Relaxed structures: Fm-3m Au(100) on I4/mcm Ta2B(001)

4 cells of Au(100) on 1 of Ta2B(001), with [01-1] along [010]; the film is strained by −0.8% and −0.8% in the plane and +1.2% along its normal. The learned potential PET-MAD placed the film on the substrate, for up to three pairs of terminations. DFT then relaxed up to 6 Å on each side of the interface, with the rest of the substrate held and the rest of the film rigid, and the same atoms of each slab alone.

The interface (Au24B10Ta20), relaxed in r2SCAN+rVV10:
54
Lattice="5.7682 0 0 0 5.7682 0 0 0 38.4" pbc="T T F"
B 0.002 0.001 7.697
B 2.888 2.881 7.694
Ta 1.908 0.979 8.332
Ta 4.792 1.908 8.331
Ta 0.984 3.866 8.328
Ta 3.866 4.789 8.328
B 2.887 2.885 9.525
B 0.002 5.767 9.526
Ta 3.855 0.969 10.77
Ta 0.97 1.915 10.771
Ta 4.799 3.854 10.771
Ta 1.915 4.799 10.77
B 2.885 2.883 12.021
B 0.002 5.767 12.022
Ta 1.931 0.954 13.193
Ta 4.815 1.929 13.193
Ta 0.956 3.838 13.193
Ta 3.84 4.813 13.193
B 2.885 2.884 14.428
B 0.001 5.768 14.427
Ta 3.843 0.957 15.607
Ta 0.959 1.925 15.607
Ta 4.811 3.841 15.607
Ta 1.927 4.81 15.607
B 2.885 2.883 16.81
B 0.001 5.767 16.812
Ta 1.879 1.006 18.031
Ta 4.763 1.878 18.03
Ta 1.008 3.889 18.031
Ta 3.89 4.761 18.03
Au 2.887 2.882 20.036
Au 5.767 5.765 20.033
Au 0.003 2.881 20.385
Au 2.883 5.765 20.385
Au 1.436 1.444 22.395
Au 4.321 1.432 22.393
Au 1.448 4.328 22.395
Au 4.332 4.316 22.393
Au 0 2.88 24.46
Au 2.884 2.88 24.473
Au 0 5.764 24.473
Au 2.884 5.764 24.46
Au 1.441 1.436 26.53
Au 4.325 1.436 26.53
Au 1.441 4.32 26.53
Au 4.325 4.32 26.53
Au 2.877 2.868 28.626
Au 5.761 2.868 28.626
Au 2.877 5.752 28.626
Au 5.761 5.752 28.626
Au 1.437 1.427 30.697
Au 4.321 1.427 30.697
Au 1.437 4.311 30.697
Au 4.321 4.311 30.697

The strained slab of Fm-3m Au(100) alone (Au24), relaxed in r2SCAN+rVV10:
24
Lattice="5.7682 0 0 0 5.7682 0 0 0 24" pbc="T T F"
Au 0.011 2.882 6.891
Au 2.895 2.881 6.891
Au 0.01 5.766 6.891
Au 2.895 5.766 6.891
Au 1.45 1.439 8.925
Au 4.334 1.439 8.926
Au 1.449 4.324 8.925
Au 4.333 4.323 8.925
Au 0.003 2.88 10.99
Au 2.886 2.88 10.99
Au 0.002 5.764 10.99
Au 2.886 5.764 10.99
Au 1.439 1.436 13.044
Au 4.323 1.436 13.044
Au 1.439 4.32 13.044
Au 4.323 4.32 13.044
Au 2.876 2.868 15.14
Au 5.76 2.868 15.14
Au 2.876 5.752 15.14
Au 5.76 5.752 15.14
Au 1.435 1.427 17.21
Au 4.319 1.427 17.21
Au 1.435 4.311 17.21
Au 4.319 4.311 17.21

The interface (Au24B10Ta20), relaxed in r2SCAN+rVV10:
54
Lattice="5.7682 0 0 0 5.7682 0 0 0 38.4" pbc="T T F"
B 2.886 2.882 7.576
Ta 1.904 0.962 8.212
Ta 4.807 1.903 8.21
Ta 0.965 3.869 8.211
Ta 3.872 4.804 8.208
B 2.889 2.885 9.358
B 0.002 5.767 9.466
Ta 3.853 0.982 10.625
Ta 0.986 1.918 10.627
Ta 4.785 3.852 10.627
Ta 1.918 4.785 10.626
B 0.002 5.767 11.813
B 2.885 2.883 11.923
Ta 1.922 0.962 13.068
Ta 4.806 1.922 13.068
Ta 0.962 3.846 13.068
Ta 3.846 4.806 13.068
B 2.884 2.883 14.156
B 0.004 5.766 14.467
Ta 3.802 0.988 15.468
Ta 1 1.959 15.491
Ta 4.766 3.798 15.488
Ta 1.959 4.761 15.502
B 0.01 5.76 16.51
B 2.869 2.897 16.866
Ta 4.839 1.886 17.827
Ta 3.896 4.845 17.907
Ta 1.86 0.952 17.951
Ta 0.958 3.948 18.022
B 2.937 2.862 18.649
Au 5.523 0.185 19.921
Au 4.67 3.216 20.227
Au 2.525 5.344 20.283
Au 1.675 2.464 20.397
Au 3.412 1.203 22.369
Au 0.477 4.128 22.384
Au 0.464 1.191 22.489
Au 3.361 4.053 22.565
Au 1.911 2.62 24.547
Au 4.806 2.627 24.543
Au 1.92 5.519 24.529
Au 4.811 5.524 24.528
Au 0.477 1.185 26.599
Au 3.361 1.185 26.599
Au 0.477 4.069 26.599
Au 3.361 4.069 26.599
Au 1.913 2.617 28.695
Au 4.797 2.617 28.695
Au 1.913 5.501 28.695
Au 4.797 5.501 28.695
Au 0.473 1.176 30.766
Au 3.357 1.176 30.766
Au 0.473 4.06 30.766
Au 3.357 4.06 30.766

The interface (Au24B10Ta20), relaxed in r2SCAN+rVV10:
54
Lattice="5.7682 0 0 0 5.7682 0 0 0 35.84" pbc="T T F"
Ta 3.847 0.958 6.614
Ta 0.962 1.921 6.613
Ta 4.809 3.846 6.617
Ta 1.923 4.812 6.613
B 2.885 2.882 7.751
B 0.003 5.767 7.754
Ta 1.903 0.982 8.988
Ta 4.787 1.903 8.989
Ta 0.983 3.865 8.988
Ta 3.867 4.787 8.989
B 2.885 2.883 10.223
B 0.001 5.767 10.222
Ta 3.846 0.962 11.426
Ta 0.962 1.922 11.426
Ta 4.806 3.846 11.426
Ta 1.922 4.806 11.426
B 0 0.001 12.62
B 2.885 2.886 12.619
Ta 1.921 0.958 13.852
Ta 4.797 1.922 13.858
Ta 0.964 3.842 13.852
Ta 3.856 4.806 13.858
B 5.758 0.006 15.138
B 2.895 2.89 15.139
Ta 0.947 1.937 16.244
Ta 1.938 4.822 16.244
Ta 3.846 0.98 16.323
Ta 4.806 3.864 16.323
B 0.023 0.02 17.022
B 2.861 2.904 17.022
Au 1.611 0.502 18.631
Au 1.273 3.387 18.631
Au 4.289 2.516 18.759
Au 4.363 5.399 18.758
Au 0.02 1.339 20.83
Au 2.864 4.224 20.83
Au 2.899 1.334 20.912
Au 5.753 4.217 20.912
Au 1.446 2.787 22.944
Au 1.437 5.671 22.944
Au 4.321 2.768 22.956
Au 4.33 5.652 22.956
Au 2.883 1.336 25.012
Au 5.767 1.336 25.012
Au 2.883 4.22 25.012
Au 5.767 4.22 25.012
Au 1.435 2.767 27.108
Au 4.319 2.767 27.108
Au 1.435 5.651 27.108
Au 4.319 5.651 27.108
Au 2.879 1.327 29.179
Au 5.763 1.327 29.179
Au 2.879 4.211 29.179
Au 5.763 4.211 29.179
